Relaxed structures: P63/mmc Er(0001) on R-3m Y2C(0001)

1 cell of Er(0001) on 1 of Y2C(0001), with [1-210] along [1-210]; the film is strained by +1.2% and +1.2% in the plane and −0.9% along its normal. The learned potential PET-MAD placed the film on the substrate, for up to three pairs of terminations. DFT then relaxed up to 6 Å on each side of the interface, with the rest of the substrate held and the rest of the film rigid, and the same atoms of each slab alone.

The interface (2 C, 5 Er and 4 Y atoms), relaxed in r2SCAN+rVV10:
11
Lattice="3.6102 0 0 -1.8051 3.1265 0 0 0 38.4" pbc="T T F"
Y 0.017 2.097 7.586
C 1.819 1.056 8.88
Y 0.02 0.013 10.264
Y 1.833 1.07 13.663
C 0.028 0.028 15.004
Y 0.026 2.116 16.358
Er -0.034 0.088 19.572
Er -0.031 2.19 22.309
Er -0.023 0.113 25.033
Er -0.02 2.197 27.894
Er -0.011 0.107 30.641

The slab of R-3m Y2C(0001) alone (2 C and 4 Y atoms), relaxed in r2SCAN+rVV10:
6
Lattice="3.6102 0 0 -1.8051 3.1265 0 0 0 22.4" pbc="T T F"
Y 0.017 2.097 6.837
C 1.819 1.056 8.131
Y 0.02 0.013 9.516
Y 1.811 1.035 12.82
C -1.801 3.12 14.277
Y 0.01 2.074 15.488

The strained slab of P63/mmc Er(0001) alone (5 Er atoms), relaxed in r2SCAN+rVV10:
5
Lattice="3.6102 0 0 -1.8051 3.1265 0 0 0 25.6" pbc="T T F"
Er -0.032 0.175 7.379
Er -0.017 2.252 10.061
Er -0.006 0.164 12.812
Er -0.003 2.248 15.673
Er 0.005 0.158 18.42
